Relaxed surfaces of In6MoO12 (R-3)

Miller indices refer to the conventional cell with roughly a = 9.7 Å, c = 9.1 Å. A slab's termination, or an adsorbate's site, needn't be the most stable one. Unless it was free, the lattice is the bulk crystal's, which may come from another functional.

A (0001) slab (24 In, 4 Mo and 48 O atoms), relaxed in r2SCAN:
76
Lattice="9.4919 0 0 4.7459 8.2202 0 0 0 25.6273" pbc="T T F"
O 1.618 0.071 7.233
O 8.622 1.366 7.233
O 3.998 6.784 7.233
O 10.693 3.984 7.714
O 7.596 5.188 7.714
O 10.187 7.268 7.714
Mo 0 0 7.992
In 8.751 3.39 8.242
In 11.673 5.884 8.242
In 8.052 7.167 8.242
In 6.063 0.824 8.616
In 2.428 2.558 8.616
In 5.747 4.839 8.616
O 3.822 1.014 8.764
O 6.703 2.803 8.764
O 3.713 4.404 8.764
O 10.065 1.627 9.332
O 5.868 6.911 9.332
O 12.543 7.903 9.332
O 8.715 4.065 10.306
O 11.106 5.515 10.306
O 8.655 6.861 10.306
O 5.845 1.082 10.784
O 2.76 2.617 10.784
O 5.633 4.521 10.784
In 3.836 0.718 11.091
In 6.952 2.963 11.091
In 3.45 4.539 11.091
Mo 9.492 5.48 11.412
In 10.314 2.031 11.47
In 6.093 6.492 11.47
In 12.068 7.917 11.47
O 1.96 0.204 11.873
O 8.336 1.596 11.873
O 3.942 6.421 11.873
O 10.364 4.141 12.415
O 7.896 5.395 12.415
O 10.216 6.905 12.415
O 4.022 1.315 13.212
O 6.342 2.826 13.212
O 3.874 4.08 13.212
O 10.296 1.799 13.754
O 5.902 6.625 13.754
O 12.278 8.017 13.754
In 2.17 0.303 14.157
In 8.144 1.728 14.157
Mo 4.746 2.74 14.216
In 3.923 6.189 14.157
In 10.788 3.681 14.536
In 7.286 5.257 14.536
In 10.402 7.502 14.536
O 8.605 3.699 14.843
O 11.477 5.603 14.843
O 8.393 7.138 14.843
O 5.583 1.359 15.321
O 3.132 2.706 15.321
O 5.523 4.155 15.321
O 1.695 0.317 16.295
O 8.369 1.309 16.295
O 4.173 6.593 16.295
O 10.525 3.817 16.863
O 7.535 5.417 16.863
O 10.416 7.207 16.863
In 8.491 3.382 17.011
In 11.81 5.662 17.011
In 8.175 7.397 17.011
In 6.186 1.053 17.385
In 2.565 2.337 17.385
In 5.487 4.83 17.385
Mo 0 0 17.635
O 4.051 0.952 17.913
O 6.642 3.032 17.913
O 3.545 4.236 17.913
O 10.24 1.436 18.394
O 5.616 6.854 18.394
O 12.62 8.15 18.394

A (10-11) slab (12 In, 2 Mo and 24 O atoms), relaxed in r2SCAN:
38
Lattice="6.2371 0 0 -0.9855 6.1587 0 0 0 25.6332" pbc="T T F"
O 5.323 2.959 7.21
O 2.704 1.437 7.356
In 0.828 2.169 7.608
O -0.479 6.04 8.058
In 1.637 5.772 8.254
O 2.068 3.812 8.499
In 3.956 2.699 8.671
O 4.391 0.395 9.226
O 0.434 1.836 9.757
Mo 5.076 6.155 9.809
O 4.904 4.299 10.024
O 0.917 5.682 10.319
O 3.18 2.388 10.703
In 1.33 3.559 10.656
O 5.636 0.236 11.624
In 3.233 0.519 11.711
In 4.347 3.705 12.137
O 2.486 4.612 12.274
O 0.149 3.188 12.369
O 4.117 1.815 13.265
O 1.78 0.391 13.36
In -0.081 1.298 13.496
In 1.033 4.484 13.922
O 4.867 4.767 14.009
O 1.086 2.614 14.931
In 2.936 1.444 14.977
O 2.363 5.48 15.314
O 5.599 0.704 15.609
Mo 4.442 5.007 15.824
O 3.832 3.167 15.876
O -0.125 4.607 16.408
In 0.31 2.304 16.963
O 2.198 1.191 17.134
In 1.643 5.389 17.379
O 3.759 5.122 17.575
In 3.438 2.834 18.025
O 1.562 3.566 18.277
O 5.18 2.044 18.424

A (0001) slab (36 In, 6 Mo and 72 O atoms), relaxed in r2SCAN with the first 38 atoms held:
114
Lattice="9.4919 0 0 4.7459 8.2202 0 0 0 31.5835" pbc="T T F"
O 4.056 1.305 13.246
O 6.333 2.86 13.246
O 3.848 4.055 13.246
O 10.35 1.798 13.755
O 5.874 6.577 13.755
O 12.251 8.065 13.755
In 2.206 0.27 14.104
In 8.155 1.776 14.104
In 3.877 6.175 14.104
Mo 4.746 2.74 14.303
In 10.829 3.705 14.501
In 7.286 5.21 14.501
In 10.361 7.526 14.501
O 8.633 3.682 14.851
O 11.479 5.636 14.851
O 8.364 7.123 14.851
O 5.644 1.425 15.359
O 3.159 2.62 15.359
O 5.436 4.175 15.359
O 1.587 0.12 16.224
O 8.594 1.315 16.224
O 4.056 6.785 16.224
O 10.62 3.837 16.733
O 7.505 5.324 16.733
O 10.35 7.279 16.733
In 8.623 3.435 17.082
In 11.698 5.75 17.082
In 8.155 7.256 17.082
Mo 0 0 17.281
In 6.083 0.964 17.48
In 2.54 2.47 17.48
In 5.615 4.786 17.48
O 3.887 0.942 17.829
O 6.733 2.896 17.829
O 3.618 4.383 17.829
O 10.182 1.435 18.337
O 5.644 6.905 18.337
O 12.65 8.1 18.337
O 1.617 0.074 7.243
O 8.619 1.363 7.243
O 4.002 6.783 7.243
O 10.689 3.977 7.715
O 7.591 5.195 7.715
O 10.195 7.268 7.715
Mo 0 0 8.004
In 8.744 3.391 8.238
In 11.676 5.877 8.238
In 8.056 7.173 8.238
In 6.065 0.83 8.616
In 2.432 2.553 8.616
In 5.741 4.837 8.616
O 3.829 1.013 8.763
O 6.7 2.81 8.763
O 3.708 4.398 8.763
O 10.068 1.627 9.341
O 5.866 6.908 9.341
O 12.541 7.906 9.341
O 8.696 4.078 10.295
O 11.104 5.491 10.295
O 8.676 6.871 10.295
O 5.854 1.101 10.786
O 2.773 2.6 10.786
O 5.611 4.519 10.786
In 3.858 0.721 11.119
In 6.938 2.98 11.119
In 3.442 4.519 11.119
Mo 9.492 5.48 11.38
In 10.333 2.025 11.473
In 6.079 6.48 11.473
In 12.064 7.936 11.473
O 1.971 0.183 11.867
O 8.347 1.616 11.867
O 3.919 6.421 11.867
O 10.364 4.138 12.398
O 7.894 5.396 12.398
O 10.218 6.906 12.398
O 8.765 4.054 19.186
O 11.09 5.564 19.186
O 8.62 6.822 19.186
O 5.89 1.124 19.717
O 2.775 2.557 19.717
O 5.573 4.539 19.717
In 3.905 0.715 20.11
In 6.92 3.024 20.11
In 3.413 4.481 20.11
Mo 9.492 5.48 20.203
In 10.38 2.019 20.464
In 6.05 6.442 20.464
In 12.045 7.98 20.464
O 1.973 0.14 20.798
O 8.384 1.639 20.798
O 3.88 6.442 20.798
O 10.308 4.089 21.288
O 7.88 5.469 21.288
O 10.288 6.882 21.288
O 4.169 1.114 22.242
O 6.443 3.054 22.242
O 3.626 4.053 22.242
O 10.409 1.727 22.821
O 5.783 6.562 22.821
O 12.283 8.151 22.821
In 2.314 0.187 22.967
In 8.173 1.911 22.967
In 3.751 6.123 22.967
In 10.927 3.788 23.346
In 7.308 5.083 23.346
In 10.24 7.57 23.346
Mo 4.746 2.74 23.58
O 8.788 3.692 23.869
O 11.392 5.765 23.869
O 8.295 6.983 23.869
O 5.619 1.377 24.341
O 3.129 2.666 24.341
O 5.49 4.178 24.341
